Relaxed surfaces of IrLiMg2Ag2 (P-3m1)

Miller indices refer to the conventional cell with roughly a = 4.5 Å, c = 5.5 Å. A slab's termination, or an adsorbate's site, needn't be the most stable one. Unless it was free, the lattice is the bulk crystal's, which may come from another functional.

A (0001) slab (4 Ag, 2 Ir, 2 Li and 4 Mg atoms), relaxed in RPBE with the first 4 atoms held:
12
Lattice="4.5499 0 0 -2.2749 3.9403 0 0 0 24.8286" pbc="T T F"
Mg 0 2.627 10.902
Ag 2.275 1.313 11.957
Li 0 0 12.871
Ag 0 2.627 13.786
Li 0 0 7.336
Ag 0 2.627 8.195
Mg 2.275 1.313 9.11
Ir 0 0 9.956
Mg 2.275 1.313 14.81
Ir 0 0 15.714
Mg 0 2.627 16.608
Ag 2.275 1.313 17.508

A (0001) slab with C added as an adsorbate (12 Ag, 1 C, 6 Ir, 6 Li and 12 Mg atoms), relaxed in RPBE with the first 24 atoms held:
37
Lattice="0 7.8806 0 -6.8248 3.9403 0 0 0 24.8286" pbc="T T F"
Li 0 0 6.086
Li -2.275 3.94 6.086
Li -4.55 7.881 6.086
Ag -4.55 2.627 6.945
Ag 0 2.627 6.945
Ag -2.275 6.567 6.945
Mg -2.275 1.313 7.86
Mg -4.55 5.254 7.86
Mg 0 5.254 7.86
Ir 0 0 8.706
Ir -2.275 3.94 8.706
Ir -4.55 7.881 8.706
Mg -4.55 2.627 9.652
Mg 0 2.627 9.652
Mg -2.275 6.567 9.652
Ag -2.275 1.313 10.707
Ag -4.55 5.254 10.707
Ag 0 5.254 10.707
Li 0 0 11.621
Li -2.275 3.94 11.621
Li -4.55 7.881 11.621
Ag -4.55 2.627 12.536
Ag 0 2.627 12.536
Ag -2.275 6.567 12.536
Mg -2.356 1.363 13.612
Mg -0.001 5.191 13.63
Mg -4.466 5.299 13.611
Ir -6.824 3.989 14.28
Ir -2.279 3.947 14.624
Ir -4.545 7.887 14.612
Mg -6.819 6.479 15.343
Mg -4.609 2.674 15.404
Mg -2.22 6.624 15.403
C -0.001 7.071 15.882
Ag -2.445 1.497 16.381
Ag -4.371 5.422 16.379
Ag -0.012 4.941 16.477

A (0001) slab with C added as an adsorbate (12 Ag, 1 C, 6 Ir, 6 Li and 12 Mg atoms), relaxed in RPBE with the first 24 atoms held:
37
Lattice="0 7.8806 0 -6.8248 3.9403 0 0 0 24.8286" pbc="T T F"
Li 0 0 6.086
Li -2.275 3.94 6.086
Li -4.55 7.881 6.086
Ag -4.55 2.627 6.945
Ag 0 2.627 6.945
Ag -2.275 6.567 6.945
Mg -2.275 1.313 7.86
Mg -4.55 5.254 7.86
Mg 0 5.254 7.86
Ir 0 0 8.706
Ir -2.275 3.94 8.706
Ir -4.55 7.881 8.706
Mg -4.55 2.627 9.652
Mg 0 2.627 9.652
Mg -2.275 6.567 9.652
Ag -2.275 1.313 10.707
Ag -4.55 5.254 10.707
Ag 0 5.254 10.707
Li 0 0 11.621
Li -2.275 3.94 11.621
Li -4.55 7.881 11.621
Ag -4.55 2.627 12.536
Ag 0 2.627 12.536
Ag -2.275 6.567 12.536
Mg -2.381 1.374 13.652
Mg 0 5.132 13.652
Mg -4.444 5.315 13.652
Ir 0 0 14.18
Ir -2.275 3.94 14.733
Ir -4.55 7.881 14.733
Mg 0 2.455 15.421
Mg -4.699 2.713 15.421
Mg -2.126 6.653 15.421
C 0 0 15.982
Ag -2.577 1.488 16.462
Ag 0 4.905 16.462
Ag -4.248 5.428 16.462

A (0001) slab (12 Ag, 6 Ir, 6 Li and 12 Mg atoms), relaxed in RPBE with the first 24 atoms held:
36
Lattice="0 7.8806 0 -6.8248 3.9403 0 0 0 24.8286" pbc="T T F"
Li 0 0 6.086
Li -2.275 3.94 6.086
Li -4.55 7.881 6.086
Ag -4.55 2.627 6.945
Ag 0 2.627 6.945
Ag -2.275 6.567 6.945
Mg -2.275 1.313 7.86
Mg -4.55 5.254 7.86
Mg 0 5.254 7.86
Ir 0 0 8.706
Ir -2.275 3.94 8.706
Ir -4.55 7.881 8.706
Mg -4.55 2.627 9.652
Mg 0 2.627 9.652
Mg -2.275 6.567 9.652
Ag -2.275 1.313 10.707
Ag -4.55 5.254 10.707
Ag 0 5.254 10.707
Li 0 0 11.621
Li -2.275 3.94 11.621
Li -4.55 7.881 11.621
Ag -4.55 2.627 12.536
Ag 0 2.627 12.536
Ag -2.275 6.567 12.536
Mg -2.33 1.346 13.589
Mg 0 5.191 13.589
Mg -4.495 5.285 13.589
Ir 0 0.001 14.225
Ir -2.275 3.941 14.609
Ir -4.55 7.882 14.607
Mg 0.001 2.45 15.383
Mg -4.704 2.716 15.383
Mg -2.122 6.657 15.383
Ag -2.487 1.439 16.319
Ag -0.001 5.007 16.319
Ag -4.337 5.377 16.319

A (01-12) slab (8 Ag, 4 Ir, 4 Li and 8 Mg atoms), relaxed in RPBE:
24
Lattice="4.5499 0 0 0 9.7092 0 0 0 21.433" pbc="T T F"
Mg 0 5.052 6.931
Li 0 1.603 7.23
Mg 0 8.002 7.207
Ag 2.275 0.006 7.366
Ag 2.275 3.434 7.395
Ir 2.275 6.381 7.592
Ir 0 0.024 9.428
Ag 0 3.273 9.403
Ag 0 6.41 9.528
Mg 2.275 8.159 9.596
Mg 2.275 1.591 9.697
Li 2.275 4.812 9.751
Mg 0 1.608 11.736
Li 0 8.096 11.682
Mg 0 4.749 11.837
Ag 2.275 6.497 11.905
Ir 2.275 3.174 12.005
Ag 2.275 9.635 12.03
Ir 0 6.526 13.841
Ag 0 9.474 14.038
Ag 0 3.192 14.067
Li 2.275 1.596 14.203
Mg 2.275 4.906 14.226
Mg 2.275 7.855 14.503

A (01-12) slab with C added as an adsorbate (16 Ag, 1 C, 8 Ir, 8 Li and 16 Mg atoms), relaxed in RPBE with the first 24 atoms held:
49
Lattice="9.0997 0 0 0 9.7092 0 0 0 21.433" pbc="T T F"
Mg 0 5.052 5.681
Mg 4.55 5.052 5.681
Li 0 1.603 5.98
Li 4.55 1.603 5.98
Mg 0 8.002 5.957
Mg 4.55 8.002 5.957
Ag 2.275 0.006 6.116
Ag 6.825 0.006 6.116
Ag 2.275 3.434 6.145
Ag 6.825 3.434 6.145
Ir 2.275 6.381 6.342
Ir 6.825 6.381 6.342
Ir 0 0.024 8.179
Ir 4.55 0.024 8.179
Ag 0 3.273 8.153
Ag 4.55 3.273 8.153
Ag 0 6.41 8.278
Ag 4.55 6.41 8.278
Mg 2.275 8.159 8.346
Mg 6.825 8.159 8.346
Mg 2.275 1.591 8.447
Mg 6.825 1.591 8.447
Li 2.275 4.812 8.501
Li 6.825 4.812 8.501
Li 0 8.192 10.342
Li 4.55 8.088 10.424
Mg 0 1.616 10.477
Mg 4.55 1.603 10.47
Mg 4.55 4.762 10.605
Ir 2.281 3.179 10.736
Ir 6.819 3.179 10.736
Mg 0 4.706 10.687
Ag 2.234 6.503 10.688
Ag 6.866 6.503 10.688
Ag 2.267 9.624 10.77
Ag 6.832 9.624 10.77
Ir 4.55 6.559 12.585
Ir 0 6.651 12.684
Ag 4.55 3.121 12.807
Ag 4.55 9.511 12.768
Ag 0 9.598 12.825
Ag 0 2.915 12.945
Li 2.336 1.569 12.967
Li 6.764 1.569 12.967
Mg 2.36 4.862 13
Mg 6.74 4.862 13
Mg 2.33 7.923 13.272
Mg 6.77 7.923 13.272
C 0 5.043 13.476

A (01-12) slab with C added as an adsorbate (16 Ag, 1 C, 8 Ir, 8 Li and 16 Mg atoms), relaxed in RPBE with the first 24 atoms held:
49
Lattice="9.0997 0 0 0 9.7092 0 0 0 21.433" pbc="T T F"
Mg 0 5.052 5.681
Mg 4.55 5.052 5.681
Li 0 1.603 5.98
Li 4.55 1.603 5.98
Mg 0 8.002 5.957
Mg 4.55 8.002 5.957
Ag 2.275 0.006 6.116
Ag 6.825 0.006 6.116
Ag 2.275 3.434 6.145
Ag 6.825 3.434 6.145
Ir 2.275 6.381 6.342
Ir 6.825 6.381 6.342
Ir 0 0.024 8.179
Ir 4.55 0.024 8.179
Ag 0 3.273 8.153
Ag 4.55 3.273 8.153
Ag 0 6.41 8.278
Ag 4.55 6.41 8.278
Mg 2.275 8.159 8.346
Mg 6.825 8.159 8.346
Mg 2.275 1.591 8.447
Mg 6.825 1.591 8.447
Li 2.275 4.812 8.501
Li 6.825 4.812 8.501
Mg 4.55 1.615 10.435
Li 4.55 8.11 10.401
Mg 0 1.618 10.499
Mg 0 4.694 10.502
Mg 4.55 4.775 10.611
Li 0 8.083 10.61
Ir 2.287 3.209 10.725
Ir 6.812 3.209 10.725
Ag 2.227 6.483 10.708
Ag 6.873 6.483 10.708
Ag 2.269 9.635 10.791
Ag 6.831 9.635 10.791
Ir 4.55 6.646 12.554
Ag 4.55 3.048 12.781
Ir 0 6.215 12.813
Ag 4.55 9.53 12.787
Ag 0 3.243 12.851
Ag 0 0.187 12.978
Li 2.288 1.654 12.95
Li 6.811 1.654 12.95
Mg 2.441 4.873 13.025
Mg 6.658 4.873 13.025
Mg 2.268 7.901 13.275
Mg 6.832 7.901 13.275
C 0 7.808 13.663
